Relaxed structures from a DFT study of anatase TiO2 with 1 Mg for Ti and 2 F for O in 8 formula units; lowest arrangement found, stress-free

They can include metastable forms, forms that only their symmetry keeps from distorting, and reference structures, such as a clean host or a free molecule. Many lattices were held, and may come from another functional. Learned potentials proposed many of the starting structures, and made any amorphous part.

A crystal, started in the anatase structure (MgTi7O14F2), loosely relaxed in PBEsol with the lattice free:
{"group": "P2", "cell": {"a": 5.349, "b": 5.353, "c": 9.622, "beta": 90.11}, "sites": [["F", "2e", 0.2458, 0.2496, 0.9629], ["Mg", "1c", 0.5, 0.5029, 0], ["O", "2e", 0.0031, 0.5026, 0.295], ["O", "2e", 0.0092, 0.0052, 0.7957], ["O", "2e", 0.2458, 0.7541, 0.0471], ["O", "2e", 0.2493, 0.7528, 0.4601], ["O", "2e", 0.2497, 0.2516, 0.5418], ["O", "2e", 0.4949, 0.4959, 0.7839], ["O", "2e", 0.4972, 0.9994, 0.2949], ["Ti", "1a", 0, 0.968, 0], ["Ti", "1b", 0, 0.5117, 0.5], ["Ti", "1d", 0.5, 0.9934, 0.5], ["Ti", "2e", 0.2528, 0.2552, 0.7376], ["Ti", "2e", 0.2569, 0.7454, 0.2476]]}

A crystal, started in the anatase structure (MgTi7O14F2), loosely relaxed in PBEsol with the lattice free:
{"group": "Cm", "cell": {"a": 7.559, "b": 7.626, "c": 9.648, "beta": 90.08}, "sites": [["F", "2a", 0.2464, 0.5, 0.4595], ["F", "2a", 0.4916, 0, 0.7414], ["Mg", "2a", 0.4968, 0.5, 0.5018], ["O", "2a", 0.0014, 0.5, 0.2943], ["O", "2a", 0.2443, 0.5, 0.0409], ["O", "2a", 0.2465, 0, 0.4493], ["O", "2a", 0.2501, 0, 0.0403], ["O", "2a", 0.4897, 0.5, 0.2819], ["O", "2a", 0.4967, 0.5, 0.7183], ["O", "4b", 0.2443, 0.2482, 0.2052], ["O", "4b", 0.2461, 0.2512, 0.7953], ["O", "4b", 0.4966, 0.2293, 0.5587], ["O", "4b", 0.4966, 0.2535, 0.9614], ["Ti", "2a", 0.2341, 0, 0.2485], ["Ti", "2a", 0.2504, 0.5, 0.2336], ["Ti", "2a", 0.4795, 0, 0.488], ["Ti", "4b", 0.2477, 0.245, 0.9996], ["Ti", "4b", 0.4968, 0.264, 0.7522]]}

A crystal, started in the anatase structure (MgTi7O14F2), loosely relaxed in PBEsol with the lattice free:
{"group": "P-42m", "cell": {"a": 5.397, "c": 9.477}, "sites": [["F", "2h", 0.5, 0.5, 0.2793], ["Mg", "1b", 0.5, 0.5, 0.5], ["O", "2g", 0, 0, 0.2796], ["O", "4m", 0, 0.5, 0.209], ["O", "4n", 0.2422, 0.2422, 0.553], ["O", "4n", 0.2503, 0.2503, 0.9612], ["Ti", "1c", 0, 0, 0.5], ["Ti", "2e", 0, 0.5, 0], ["Ti", "4n", 0.237, 0.237, 0.7507]]}

A crystal, started in the anatase structure (MgTi7O14F2), loosely relaxed in PBEsol with the lattice free:
{"group": "Cm", "cell": {"a": 7.647, "b": 7.582, "c": 9.534, "beta": 90.1}, "sites": [["F", "2a", 0.2498, 0, 0.9636], ["F", "2a", 0.4968, 0, 0.7928], ["Mg", "2a", 0.2406, 0, 0.7437], ["O", "2a", 0.0033, 0, 0.2071], ["O", "2a", 0.005, 0.5, 0.2076], ["O", "2a", 0.2374, 0.5, 0.9622], ["O", "2a", 0.2566, 0, 0.5267], ["O", "2a", 0.2676, 0.5, 0.5343], ["O", "2a", 0.4885, 0.5, 0.8016], ["O", "4b", 0.004, 0.2528, 0.4542], ["O", "4b", 0.2375, 0.2575, 0.7004], ["O", "4b", 0.2525, 0.2505, 0.2857], ["O", "4b", 0.4919, 0.2506, 0.0385], ["Ti", "2a", 0.0032, 0.5, 0.0151], ["Ti", "2a", 0.2616, 0.5, 0.7365], ["Ti", "2a", 0.4722, 0.5, 0.9992], ["Ti", "4b", 0.012, 0.2445, 0.255], ["Ti", "4b", 0.2522, 0.2445, 0.5012]]}

A crystal, started in the anatase structure (MgTi7O14F2), relaxed in PBEsol with the lattice free:
{"group": "Cm", "cell": {"a": 7.532, "b": 7.683, "c": 9.542, "beta": 90.09}, "sites": [["F", "2a", 0.0015, 0.5, 0.217], ["F", "2a", 0.2492, 0, 0.963], ["Mg", "2a", 0.0009, 0.5, 0.9992], ["O", "2a", 0.0064, 0, 0.7957], ["O", "2a", 0.2462, 0, 0.5394], ["O", "2a", 0.253, 0.5, 0.9527], ["O", "2a", 0.257, 0.5, 0.5386], ["O", "2a", 0.4956, 0, 0.7806], ["O", "2a", 0.496, 0.5, 0.2234], ["O", "4b", 0.0002, 0.2406, 0.0521], ["O", "4b", 0.0011, 0.2553, 0.4598], ["O", "4b", 0.2499, 0.2518, 0.7054], ["O", "4b", 0.2506, 0.2482, 0.2911], ["Ti", "2a", 0.2432, 0.5, 0.7482], ["Ti", "2a", 0.2543, 0, 0.7336], ["Ti", "2a", 0.4836, 0.5, 0.9965], ["Ti", "4b", 0.0016, 0.2357, 0.2471], ["Ti", "4b", 0.2508, 0.2551, 0.4999]]}

A crystal, started in the anatase structure (MgTi7O14F2), relaxed in r2SCAN+rVV10 with the lattice free:
{"group": "Cm", "cell": {"a": 7.538, "b": 7.681, "c": 9.507, "beta": 90.03}, "sites": [["F", "2a", 0.0018, 0.5, 0.2171], ["F", "2a", 0.2494, 0, 0.9647], ["Mg", "2a", 0.0003, 0.5, 0.9993], ["O", "2a", 0.0061, 0, 0.7955], ["O", "2a", 0.2459, 0, 0.5395], ["O", "2a", 0.252, 0.5, 0.9542], ["O", "2a", 0.2571, 0.5, 0.5384], ["O", "2a", 0.4952, 0, 0.7814], ["O", "2a", 0.497, 0.5, 0.2225], ["O", "4b", 0.0001, 0.2416, 0.0508], ["O", "4b", 0.0013, 0.2556, 0.4599], ["O", "4b", 0.2497, 0.2518, 0.7062], ["O", "4b", 0.2511, 0.2484, 0.2901], ["Ti", "2a", 0.2418, 0.5, 0.7492], ["Ti", "2a", 0.2538, 0, 0.7347], ["Ti", "2a", 0.4831, 0.5, 0.9963], ["Ti", "4b", 0.0024, 0.2361, 0.2463], ["Ti", "4b", 0.2514, 0.2551, 0.4997]]}

A crystal, started in the anatase structure (MgTi7O14F2), relaxed in LDA with the lattice free:
{"group": "Cm", "cell": {"a": 7.476, "b": 7.611, "c": 9.438, "beta": 90.03}, "sites": [["F", "2a", 0.0007, 0.5, 0.2172], ["F", "2a", 0.2487, 0, 0.9626], ["Mg", "2a", 0, 0.5, 0.9989], ["O", "2a", 0.0055, 0, 0.7954], ["O", "2a", 0.2457, 0, 0.5388], ["O", "2a", 0.2521, 0.5, 0.9542], ["O", "2a", 0.2582, 0.5, 0.5386], ["O", "2a", 0.4954, 0, 0.7809], ["O", "2a", 0.4975, 0.5, 0.2222], ["O", "4b", 0.0002, 0.2419, 0.0509], ["O", "4b", 0.0013, 0.2564, 0.4598], ["O", "4b", 0.2494, 0.2516, 0.7063], ["O", "4b", 0.2511, 0.2489, 0.2904], ["Ti", "2a", 0.2438, 0.5, 0.749], ["Ti", "2a", 0.2541, 0, 0.735], ["Ti", "2a", 0.4834, 0.5, 0.9973], ["Ti", "4b", 0.0022, 0.2368, 0.2469], ["Ti", "4b", 0.2511, 0.2546, 0.5]]}
